Relaxed structures: Fm-3m Al(100) on Fd-3m YRh2(100)

18 cells of Al(100) on 5 of YRh2(100), with [010] along [01-3]; the film is strained by −0.9% and −0.9% in the plane and +1.1% along its normal. The learned potential PET-MAD placed the film on the substrate, for up to three pairs of terminations. DFT then relaxed up to 6 Å on each side of the interface, with the rest of the substrate held and the rest of the film rigid, and the same atoms of each slab alone.

The interface (Al108Rh70Y35), relaxed in r2SCAN+rVV10:
213
Lattice="5.2905 10.581 0 -10.581 5.2905 0 0 0 38.4" pbc="T T F"
Y 0.002 2.637 7.169
Y -5.288 7.928 7.169
Y 0.002 7.928 7.169
Y -5.288 13.218 7.169
Y 0.002 13.218 7.169
Rh -7.931 4.029 7.957
Rh -2.641 4.029 7.957
Rh -7.935 6.537 7.963
Rh -2.644 6.537 7.963
Rh 2.646 6.537 7.963
Rh -7.931 9.32 7.957
Rh -2.641 9.32 7.957
Rh 2.649 9.32 7.957
Rh -2.644 11.828 7.963
Rh 2.646 11.827 7.963
Y -5.295 5.283 9.03
Y -0.004 5.283 9.03
Y -5.295 10.573 9.03
Y -0.004 10.573 9.03
Y 5.286 10.573 9.03
Rh -3.966 2.642 9.741
Rh -9.257 7.932 9.741
Rh -3.966 7.932 9.741
Rh 1.324 7.932 9.741
Rh -3.966 13.223 9.741
Rh -1.339 2.642 9.752
Rh -6.629 7.932 9.752
Rh -1.339 7.932 9.752
Rh 3.952 7.932 9.752
Rh -1.338 13.223 9.752
Y -7.937 5.291 10.78
Y -2.646 5.291 10.78
Y 2.644 5.291 10.78
Y -2.646 10.582 10.78
Y 2.644 10.582 10.78
Rh 0.001 1.329 11.662
Rh -5.29 3.951 11.665
Rh 0.001 3.951 11.665
Rh -5.29 6.619 11.662
Rh 0.001 6.619 11.662
Rh -5.29 9.241 11.665
Rh 0.001 9.241 11.665
Rh -5.29 11.909 11.662
Rh 0.001 11.909 11.662
Rh -5.29 14.532 11.665
Y -2.645 2.645 12.613
Y -7.936 7.936 12.613
Y -2.645 7.936 12.613
Y 2.645 7.936 12.613
Y -2.645 13.226 12.613
Rh -9.258 5.29 13.548
Rh -6.613 5.29 13.548
Rh -3.968 5.29 13.548
Rh -1.323 5.29 13.548
Rh 1.323 5.29 13.548
Rh -6.613 10.581 13.548
Rh -3.968 10.581 13.548
Rh -1.323 10.581 13.548
Rh 1.323 10.581 13.548
Rh 3.968 10.581 13.548
Y -0.002 2.636 14.43
Y -5.312 2.664 14.492
Y -5.278 7.953 14.489
Y -0.033 7.959 14.45
Y -5.273 13.211 14.465
Rh 2.703 6.635 15.333
Rh -2.601 1.35 15.37
Rh -7.924 3.964 15.426
Rh -2.678 3.989 15.413
Rh -7.943 6.625 15.372
Rh -7.93 9.265 15.371
Rh 2.612 9.278 15.384
Rh -2.697 6.655 15.45
Rh -2.661 9.286 15.495
Rh -2.629 11.911 15.476
Y -0.078 5.301 16.215
Y -0.022 0.024 16.338
Y -0.017 10.605 16.319
Y -5.29 5.299 16.389
Y -5.277 10.566 16.452
Rh 1.301 7.886 17.138
Rh -4.007 2.59 17.196
Rh 1.27 2.689 17.187
Rh 3.923 8.014 17.218
Rh -1.357 2.73 17.265
Rh -6.686 7.923 17.253
Rh -4.034 13.218 17.268
Rh -4.055 7.999 17.396
Rh -1.292 7.994 17.387
Rh -1.381 13.239 17.468
Y -7.973 5.233 18.114
Y 2.491 5.399 18.056
Y -2.622 5.594 18.216
Y 2.683 10.805 18.21
Y -2.609 10.475 18.366
Rh 0.017 4.272 19.082
Rh 0.421 9.204 19.081
Rh -0.005 11.789 19.215
Rh -5.492 11.973 19.241
Rh -4.773 3.868 19.272
Rh -5.585 6.483 19.328
Rh -5.427 14.672 19.272
Rh 0.092 1.58 19.422
Al -8.074 7.958 19.401
Al 2.779 8.083 19.518
Rh -5.842 9.238 19.543
Al -2.173 2.954 19.615
Al -3.232 13.24 19.633
Al -3.755 8.029 19.954
Al -1.172 7.951 20.209
Rh 1.022 6.69 20.725
Al -6.558 4.545 20.779
Al -9.159 5.371 20.889
Al -1.096 5.407 20.921
Al -7.217 10.871 20.865
Al -3.863 5.388 20.992
Al -4.402 10.664 21.019
Al 3.996 10.818 21.043
Al 1.237 10.195 21.067
Al -1.607 11.477 21.09
Al -4.477 2.37 21.168
Al 0.51 3.266 21.23
Al -5.556 13.311 21.312
Al -6.197 7.642 21.416
Al 0.472 8.017 22.813
Al 1.48 5.463 22.88
Al -2.19 7.052 22.936
Al -2.87 9.72 23.031
Al -7.457 5.449 23.14
Al 3.144 8.886 23.084
Al 2.348 11.63 23.124
Al -3.733 12.406 23.129
Al -1.193 13.413 23.094
Al -0.302 1.739 23.243
Al -8.234 8.114 23.177
Al -3.82 3.725 23.303
Al -1.165 4.366 23.294
Al -4.793 6.303 23.309
Al -0.279 10.685 23.256
Al -6.394 11.5 23.287
Al -4.744 15.017 23.265
Al -0.28 6.274 25.067
Al 2.315 7.13 25.096
Al -3.817 8.066 25.113
Al -1.156 8.855 25.096
Al -2.072 2.698 25.215
Al 0.591 3.633 25.208
Al -5.62 4.516 25.213
Al -2.923 5.425 25.226
Al -9.12 6.269 25.194
Al -6.484 7.185 25.184
Al -7.352 9.789 25.156
Al 1.478 9.77 25.163
Al -4.685 10.644 25.154
Al 4.084 10.63 25.201
Al -2.076 11.533 25.172
Al 0.566 12.44 25.19
Al -5.586 13.29 25.204
Al -2.933 14.201 25.153
Al -0.303 1.852 27.158
Al -3.83 3.615 27.158
Al -1.184 4.497 27.158
Al -7.357 5.379 27.158
Al 1.461 5.379 27.158
Al -4.711 6.261 27.158
Al -2.066 7.142 27.158
Al -8.238 8.024 27.158
Al 0.579 8.024 27.158
Al -5.593 8.906 27.158
Al 3.224 8.906 27.158
Al -2.948 9.787 27.158
Al -0.303 10.669 27.158
Al -6.475 11.551 27.158
Al 2.343 11.551 27.158
Al -3.83 12.433 27.158
Al -1.184 13.314 27.158
Al -4.711 15.078 27.158
Al -2.069 2.733 29.187
Al 0.576 3.614 29.187
Al -5.596 4.496 29.187
Al -2.951 5.378 29.187
Al -9.123 6.26 29.187
Al -0.306 6.26 29.187
Al -6.478 7.141 29.187
Al 2.339 7.141 29.187
Al -3.833 8.023 29.187
Al -1.188 8.905 29.187
Al -7.36 9.787 29.187
Al 1.458 9.787 29.187
Al -4.715 10.668 29.187
Al 4.103 10.668 29.187
Al -2.069 11.55 29.187
Al 0.576 12.432 29.187
Al -5.596 13.314 29.187
Al -2.951 14.195 29.187
Al -0.305 1.85 31.229
Al -3.832 3.614 31.229
Al -1.187 4.495 31.229
Al -7.359 5.377 31.229
Al 1.458 5.377 31.229
Al -4.714 6.259 31.229
Al -2.069 7.141 31.229
Al -8.241 8.023 31.229
Al 0.577 8.023 31.229
Al -5.596 8.904 31.229
Al 3.222 8.904 31.229
Al -2.95 9.786 31.229
Al -0.305 10.668 31.229
Al -6.477 11.55 31.229
Al 2.34 11.55 31.229
Al -3.832 12.431 31.229
Al -1.187 13.313 31.229
Al -4.714 15.076 31.229

The strained slab of Fm-3m Al(100) alone (Al108), relaxed in r2SCAN+rVV10:
108
Lattice="5.2905 10.581 0 -10.581 5.2905 0 0 0 24" pbc="T T F"
Al -2.077 2.76 6.949
Al 0.568 3.642 6.949
Al -5.604 4.524 6.949
Al -2.958 5.405 6.949
Al -9.131 6.287 6.949
Al -0.313 6.287 6.949
Al -6.486 7.169 6.949
Al 2.332 7.169 6.949
Al -3.84 8.05 6.949
Al -1.195 8.932 6.949
Al -7.367 9.814 6.949
Al 1.45 9.814 6.949
Al -4.722 10.696 6.949
Al 4.096 10.696 6.949
Al -2.077 11.578 6.949
Al 0.568 12.459 6.949
Al -5.604 13.341 6.949
Al -2.958 14.223 6.949
Al -0.313 1.878 8.998
Al -3.84 3.642 8.998
Al -1.195 4.524 8.998
Al -7.367 5.405 8.998
Al 1.45 5.405 8.998
Al -4.722 6.287 8.998
Al -2.077 7.169 8.998
Al -8.249 8.05 8.998
Al 0.569 8.05 8.998
Al -5.604 8.932 8.998
Al 3.214 8.932 8.998
Al -2.958 9.814 8.998
Al -0.313 10.696 8.998
Al -6.485 11.578 8.998
Al 2.332 11.578 8.998
Al -3.84 12.459 8.998
Al -1.195 13.341 8.998
Al -4.722 15.105 8.998
Al -2.076 2.76 11.033
Al 0.569 3.642 11.033
Al -5.603 4.524 11.033
Al -2.958 5.405 11.033
Al -9.13 6.287 11.033
Al -0.313 6.287 11.033
Al -6.485 7.169 11.033
Al 2.332 7.169 11.033
Al -3.84 8.051 11.033
Al -1.194 8.932 11.033
Al -7.367 9.814 11.033
Al 1.451 9.814 11.033
Al -4.721 10.696 11.033
Al 4.096 10.696 11.033
Al -2.076 11.578 11.033
Al 0.569 12.459 11.033
Al -5.603 13.341 11.033
Al -2.958 14.223 11.033
Al -0.312 1.878 13.015
Al -3.839 3.642 13.015
Al -1.194 4.524 13.015
Al -7.366 5.405 13.015
Al 1.451 5.405 13.015
Al -4.721 6.287 13.015
Al -2.076 7.169 13.015
Al -8.248 8.051 13.015
Al 0.569 8.051 13.015
Al -5.603 8.932 13.015
Al 3.214 8.932 13.015
Al -2.958 9.814 13.015
Al -0.312 10.696 13.015
Al -6.485 11.578 13.015
Al 2.333 11.578 13.015
Al -3.839 12.459 13.015
Al -1.194 13.341 13.015
Al -4.721 15.105 13.015
Al -2.079 2.759 15.043
Al 0.566 3.641 15.043
Al -5.606 4.523 15.043
Al -2.961 5.404 15.043
Al -9.133 6.286 15.043
Al -0.316 6.286 15.043
Al -6.488 7.168 15.043
Al 2.33 7.168 15.043
Al -3.843 8.05 15.043
Al -1.197 8.931 15.043
Al -7.37 9.813 15.043
Al 1.448 9.813 15.043
Al -4.724 10.695 15.043
Al 4.093 10.695 15.043
Al -2.079 11.577 15.043
Al 0.566 12.458 15.043
Al -5.606 13.34 15.043
Al -2.961 14.222 15.043
Al -0.315 1.877 17.086
Al -3.842 3.64 17.086
Al -1.197 4.522 17.086
Al -7.369 5.404 17.086
Al 1.448 5.404 17.086
Al -4.724 6.286 17.086
Al -2.079 7.167 17.086
Al -8.251 8.049 17.086
Al 0.567 8.049 17.086
Al -5.606 8.931 17.086
Al 3.212 8.931 17.086
Al -2.96 9.813 17.086
Al -0.315 10.694 17.086
Al -6.487 11.576 17.086
Al 2.33 11.576 17.086
Al -3.842 12.458 17.086
Al -1.197 13.34 17.086
Al -4.724 15.103 17.086

The interface (Al108Rh70Y35), relaxed in r2SCAN+rVV10:
213
Lattice="5.2905 10.581 0 -10.581 5.2905 0 0 0 38.4" pbc="T T F"
Rh -7.929 6.203 7.065
Rh -2.639 6.203 7.065
Rh 2.652 6.203 7.065
Rh -2.639 11.493 7.065
Rh 2.652 11.493 7.065
Y -5.29 5.227 7.599
Y 0 5.227 7.599
Y -5.29 10.517 7.599
Y 0 10.517 7.599
Y -5.29 15.808 7.599
Rh -3.944 2.609 8.569
Rh -1.346 2.609 8.572
Rh -9.234 7.899 8.569
Rh -6.636 7.899 8.572
Rh -3.944 7.899 8.569
Rh -1.346 7.899 8.572
Rh 1.347 7.899 8.569
Rh 3.945 7.899 8.572
Rh -3.944 13.19 8.569
Rh -1.346 13.19 8.572
Y -7.934 5.191 9.531
Y -2.644 5.191 9.531
Y -7.934 10.482 9.531
Y -2.644 10.482 9.531
Y 2.647 10.482 9.531
Rh 0.001 1.312 10.366
Rh -5.287 3.972 10.386
Rh 0.003 3.972 10.386
Rh -5.29 6.603 10.366
Rh 0 6.603 10.366
Rh -5.287 9.262 10.386
Rh 0.003 9.262 10.386
Rh -5.29 11.893 10.366
Rh 0.001 11.894 10.366
Rh -5.287 14.553 10.386
Y -2.646 2.593 11.336
Y -7.936 7.883 11.336
Y -2.646 7.883 11.336
Y 2.645 7.883 11.336
Y -2.646 13.174 11.336
Rh -9.258 5.29 12.282
Rh -6.613 5.29 12.282
Rh -3.968 5.29 12.282
Rh -1.323 5.29 12.282
Rh 1.323 5.29 12.282
Rh -6.613 10.581 12.282
Rh -3.968 10.581 12.282
Rh -1.323 10.581 12.282
Rh 1.323 10.581 12.282
Rh 3.968 10.581 12.282
Y -5.29 2.645 13.217
Y 0 2.645 13.217
Y -5.29 7.936 13.217
Y 0 7.936 13.217
Y -5.29 13.226 13.217
Rh -7.927 6.6 14.142
Rh -7.916 9.246 14.129
Rh -2.642 9.236 14.136
Rh 2.625 9.247 14.134
Rh -2.666 3.943 14.167
Rh -2.618 6.598 14.192
Rh 2.622 6.612 14.176
Rh -2.624 11.869 14.16
Rh 2.621 11.888 14.154
Rh -2.622 14.512 14.155
Y 5.28 10.564 15.039
Y -5.275 5.271 15.053
Y -0.032 5.291 15.063
Y -5.302 10.567 15.066
Y -0.014 10.579 15.14
Rh -1.308 2.627 15.999
Rh 1.312 2.642 15.957
Rh -6.575 7.918 15.986
Rh -3.957 7.942 16.007
Rh -3.961 13.178 15.991
Rh -1.28 13.161 16.049
Rh -6.59 13.254 15.994
Rh -3.952 2.58 16.083
Rh -1.308 7.973 16.058
Rh 1.318 7.995 16.065
Y -7.936 5.241 16.79
Y -2.683 5.236 16.908
Y 2.596 5.343 16.857
Y -2.679 10.54 16.928
Y 2.665 10.578 16.891
Rh 0.077 1.29 17.852
Rh -0.033 3.895 17.899
Rh -5.263 3.957 17.908
Rh -5.257 6.606 17.89
Rh -0.016 6.576 17.864
Rh -5.27 9.209 17.943
Rh -5.352 11.878 17.854
Rh -5.145 14.48 17.925
Rh 0.019 9.178 18.167
Rh 0.041 11.947 18.212
Y -7.895 7.938 18.554
Y -2.523 13.211 18.698
Y -2.552 2.606 18.819
Y -2.669 7.879 18.762
Y 2.74 7.96 18.771
Al -1.153 5.245 19.643
Al -6.349 5.316 19.649
Al -9.564 5.276 19.746
Al -6.467 10.532 19.656
Rh 3.743 10.57 19.666
Rh 1.485 5.205 19.85
Al -1.313 10.524 19.839
Al 1.304 10.557 19.915
Rh -3.828 10.732 19.854
Al -5.064 12.986 20.119
Al 0.238 2.746 20.236
Rh -3.791 5.263 20.169
Al 0.08 7.642 20.234
Al -5.181 2.951 20.319
Al -5.336 7.767 20.26
Rh -7.951 6.497 21.152
Al -7.787 8.978 21.412
Al -7.844 4.036 21.548
Al 2.545 6.557 21.55
Al -3.293 9.155 21.537
Al 3.987 9.178 21.642
Al -1.803 1.288 21.675
Al -2.327 6.682 21.667
Al -2.484 3.964 21.761
Al -2.858 11.91 21.779
Al 0.133 5.304 22.071
Al -5.379 5.318 22.263
Al -5.436 10.69 22.359
Al -0.345 10.541 22.539
Al -9.925 5.783 22.714
Al 0.615 7.864 23.091
Al -0.949 13.244 23.13
Al -4.968 7.922 23.305
Al -4.365 13.616 23.312
Al -3.641 2.164 23.379
Al -0.519 3.035 23.421
Al 2.324 10.116 23.449
Al -7.575 6.922 23.493
Al -2.08 8.486 23.629
Al 2.026 4.275 23.745
Al 3.607 7.482 23.661
Al -2.432 4.059 25.23
Al -5.859 5.787 25.229
Al -8.577 4.975 25.293
Al -3.27 6.678 25.343
Al -1.574 1.404 25.384
Al 0.14 4.965 25.443
Al -4.108 9.388 25.414
Al 4.61 9.41 25.389
Al -1.536 10.346 25.422
Al -5.03 11.962 25.389
Al -2.448 12.932 25.417
Al 1.12 2.28 25.46
Al -5.058 3.196 25.5
Al -6.718 8.491 25.478
Al 1.938 8.469 25.53
Al 1.045 11.124 25.527
Al 2.884 5.826 25.614
Al -0.623 7.566 25.554
Al 0.225 0.548 27.47
Al -3.302 2.312 27.47
Al -0.656 3.193 27.47
Al -6.829 4.075 27.47
Al 1.989 4.075 27.47
Al -4.183 4.957 27.47
Al -1.538 5.839 27.47
Al -7.71 6.72 27.47
Al 1.107 6.72 27.47
Al -5.065 7.602 27.47
Al 3.752 7.602 27.47
Al -2.42 8.484 27.47
Al 0.225 9.366 27.47
Al -5.947 10.247 27.47
Al 2.871 10.247 27.47
Al -3.302 11.129 27.47
Al -0.656 12.011 27.47
Al -4.183 13.774 27.47
Al -1.541 1.429 29.498
Al 1.104 2.311 29.498
Al -5.068 3.192 29.498
Al -2.423 4.074 29.498
Al -8.595 4.956 29.498
Al 0.222 4.956 29.498
Al -5.95 5.838 29.498
Al 2.868 5.838 29.498
Al -3.305 6.719 29.498
Al -0.659 7.601 29.498
Al -6.832 8.483 29.498
Al 1.986 8.483 29.498
Al -4.186 9.365 29.498
Al 4.631 9.365 29.498
Al -1.541 10.246 29.498
Al 1.104 11.128 29.498
Al -5.068 12.01 29.498
Al -2.423 12.892 29.498
Al 0.223 0.547 31.541
Al -3.304 2.31 31.541
Al -0.659 3.192 31.541
Al -6.831 4.074 31.541
Al 1.986 4.074 31.541
Al -4.186 4.955 31.541
Al -1.541 5.837 31.541
Al -7.713 6.719 31.541
Al 1.105 6.719 31.541
Al -5.068 7.601 31.541
Al 3.75 7.601 31.541
Al -2.422 8.482 31.541
Al 0.223 9.364 31.541
Al -5.949 10.246 31.541
Al 2.868 10.246 31.541
Al -3.304 11.127 31.541
Al -0.659 12.009 31.541
Al -4.186 13.773 31.541

The interface (Al108Rh70Y35), relaxed in r2SCAN+rVV10:
213
Lattice="5.2905 10.581 0 -10.581 5.2905 0 0 0 38.4" pbc="T T F"
Rh -7.935 3.995 7.367
Rh -2.644 3.994 7.367
Rh -7.935 6.574 7.367
Rh -2.645 6.574 7.367
Rh 2.646 6.574 7.367
Rh -7.935 9.285 7.367
Rh -2.644 9.285 7.367
Rh 2.646 9.285 7.367
Rh -2.645 11.865 7.367
Rh 2.646 11.865 7.367
Y -0.005 0.002 7.972
Y -5.295 5.292 7.972
Y -0.005 5.292 7.972
Y -5.295 10.583 7.972
Y -0.005 10.583 7.972
Rh -3.996 2.643 9.089
Rh -1.298 2.645 9.095
Rh 1.294 2.643 9.089
Rh -6.589 7.935 9.095
Rh -3.996 7.934 9.089
Rh -1.298 7.936 9.095
Rh 1.294 7.934 9.089
Rh -6.589 13.226 9.095
Rh -3.996 13.224 9.089
Rh -1.298 13.226 9.095
Y -7.937 5.29 9.97
Y -2.646 5.29 9.97
Y 2.644 5.29 9.97
Y -2.646 10.581 9.97
Y 2.644 10.581 9.97
Rh -0.002 1.293 10.926
Rh -5.29 3.995 10.925
Rh 0.001 3.995 10.925
Rh -5.292 6.584 10.926
Rh -0.002 6.584 10.926
Rh -5.29 9.285 10.925
Rh 0.001 9.285 10.925
Rh -5.292 11.874 10.926
Rh -0.002 11.874 10.926
Rh -5.29 14.576 10.925
Y -2.646 2.646 11.841
Y -7.937 7.936 11.841
Y -2.646 7.936 11.841
Y 2.644 7.936 11.841
Y -2.646 13.226 11.841
Rh -9.258 5.29 12.814
Rh -6.613 5.29 12.814
Rh -3.968 5.29 12.814
Rh -1.323 5.29 12.814
Rh 1.323 5.29 12.814
Rh -6.613 10.581 12.814
Rh -3.968 10.581 12.814
Rh -1.323 10.581 12.814
Rh 1.323 10.581 12.814
Rh 3.968 10.581 12.814
Y -5.29 2.645 13.749
Y 0 2.645 13.749
Y -5.29 7.936 13.749
Y 0 7.936 13.749
Y -5.29 13.226 13.749
Rh -2.659 1.343 14.665
Rh -2.652 3.976 14.688
Rh -7.937 6.602 14.666
Rh -2.64 6.625 14.687
Rh 2.624 6.623 14.66
Rh -2.639 9.248 14.691
Rh -7.914 9.25 14.656
Rh 2.635 9.269 14.669
Rh -2.641 11.894 14.688
Rh -2.627 14.527 14.663
Y 0.001 0.002 15.586
Y -5.256 5.287 15.602
Y -0.033 5.306 15.601
Y -5.249 10.57 15.605
Y -0.039 10.582 15.609
Rh -1.32 2.66 16.537
Rh 1.29 2.662 16.481
Rh -6.562 7.897 16.507
Rh 1.267 7.969 16.526
Rh -6.577 13.223 16.481
Rh -3.962 13.217 16.536
Rh -3.978 2.668 16.575
Rh -3.95 7.912 16.595
Rh -1.343 7.955 16.616
Rh -1.314 13.185 16.572
Y -7.905 5.212 17.315
Y 2.644 5.299 17.269
Y 2.617 10.652 17.312
Y -2.633 5.354 17.413
Y -2.644 10.518 17.44
Rh 0.01 1.328 18.443
Rh -5.281 14.563 18.427
Rh -5.318 3.965 18.491
Rh -0.006 3.968 18.497
Rh -0.034 6.644 18.547
Rh -5.267 9.244 18.478
Rh -5.266 11.932 18.488
Rh 0.008 11.913 18.528
Rh -5.222 6.627 18.587
Rh -0.079 9.264 18.604
Y -7.927 7.925 18.919
Y 2.632 7.964 18.928
Y -2.589 2.617 19.228
Y -2.654 13.243 19.283
Y -2.639 7.923 19.586
Al -3.964 5.216 20.249
Al -9.246 5.323 20.173
Al 1.34 5.31 20.243
Al -6.662 10.615 20.165
Al -4.067 10.606 20.223
Al 3.969 10.559 20.176
Al -1.267 5.22 20.261
Al -6.607 5.327 20.315
Al 1.329 10.585 20.307
Al -1.341 10.624 20.373
Al 0.162 2.595 20.59
Al -5.221 2.68 20.61
Al -5.412 13.309 20.573
Al -5.492 7.956 20.659
Al 0.223 7.975 20.706
Al 2.753 7.635 21.787
Al -7.963 8.445 21.759
Al -3.175 3.576 22.255
Al -1.599 1.609 22.434
Al -1.757 12.504 22.357
Al -3.544 14.321 22.378
Al -2.496 5.998 22.468
Al -5.665 9.861 22.647
Al -3.115 10.415 22.69
Al 0.056 6.135 22.811
Al -9.334 6.231 22.845
Al 4.238 9.731 22.825
Al -5.709 4.178 22.931
Al -1.276 8.516 22.926
Al 2.534 5.415 22.983
Al -6.501 6.683 23.016
Al -4.039 7.877 23.026
Al 1.327 9.416 23.008
Al 0.757 11.975 22.953
Al -5.5 12.509 23.146
Al 0.371 3.457 23.154
Al -0.362 1.455 25.02
Al -3.903 3.197 25.003
Al -1.377 4.129 24.955
Al -7.455 4.972 24.977
Al -4.719 5.858 24.982
Al -2.081 6.77 25.032
Al -8.312 7.653 24.984
Al 3.188 8.417 24.967
Al -0.354 10.281 25.012
Al 2.358 11.106 24.992
Al -3.768 11.984 25.026
Al -1.186 12.926 25.021
Al -4.743 14.624 24.99
Al 0.554 7.654 25.059
Al -5.683 8.463 25.098
Al -2.978 9.353 25.128
Al -6.51 11.076 25.147
Al 1.314 4.984 25.2
Al -2.119 2.317 27.041
Al 0.526 3.199 27.041
Al -5.646 4.081 27.041
Al -3.001 4.962 27.041
Al -9.173 5.844 27.041
Al -0.356 5.844 27.041
Al -6.528 6.726 27.041
Al 2.289 6.726 27.041
Al -3.883 7.608 27.041
Al -1.238 8.489 27.041
Al -7.41 9.371 27.041
Al 1.408 9.371 27.041
Al -4.765 10.253 27.041
Al 4.053 10.253 27.041
Al -2.119 11.135 27.041
Al 0.526 12.016 27.041
Al -5.646 12.898 27.041
Al -3.001 13.78 27.041
Al -0.359 1.435 29.069
Al -3.886 3.198 29.069
Al -1.241 4.08 29.069
Al -7.413 4.962 29.069
Al 1.404 4.961 29.069
Al -4.768 5.843 29.069
Al -2.122 6.725 29.069
Al -8.295 7.607 29.069
Al 0.523 7.607 29.069
Al -5.649 8.488 29.069
Al 3.168 8.488 29.069
Al -3.004 9.37 29.069
Al -0.359 10.252 29.069
Al -6.531 11.134 29.069
Al 2.286 11.134 29.069
Al -3.886 12.015 29.069
Al -1.241 12.897 29.069
Al -4.768 14.661 29.069
Al -2.122 2.316 31.112
Al 0.523 3.197 31.112
Al -5.649 4.079 31.112
Al -3.004 4.961 31.112
Al -9.176 5.843 31.112
Al -0.358 5.843 31.112
Al -6.531 6.724 31.112
Al 2.287 6.724 31.112
Al -3.885 7.606 31.112
Al -1.24 8.488 31.112
Al -7.412 9.37 31.112
Al 1.405 9.37 31.112
Al -4.767 10.251 31.112
Al 4.05 10.251 31.112
Al -2.122 11.133 31.112
Al 0.523 12.015 31.112
Al -5.649 12.897 31.112
Al -3.004 13.778 31.112
